Relaxed structures from a DFT study of gaseous BH2(NMe2); name: (dimethylamino)borane

They can include metastable forms and fragments. An ion may have rearranged or come apart. Learned potentials proposed many of the starting structures.

The cation of BH2(NMe2) (1 B, 2 C, 8 H and 1 N atoms, charge +1, doublet), relaxed in ωB97X-D3(BJ):
12
pbc="F F F"
B -0.918 -0.18 -1.316
H -2.083 -0.322 -1.137
H -0.359 -0.157 -2.364
C -0.307 -0.814 1.073
N -0.073 -0.015 -0.107
C 1.001 0.951 -0.079
H -0.877 -1.71 0.829
H -0.902 -0.201 1.767
H 0.641 -1.058 1.555
H 0.874 1.696 -0.863
H 1.066 1.41 0.909
H 1.936 0.4 -0.267
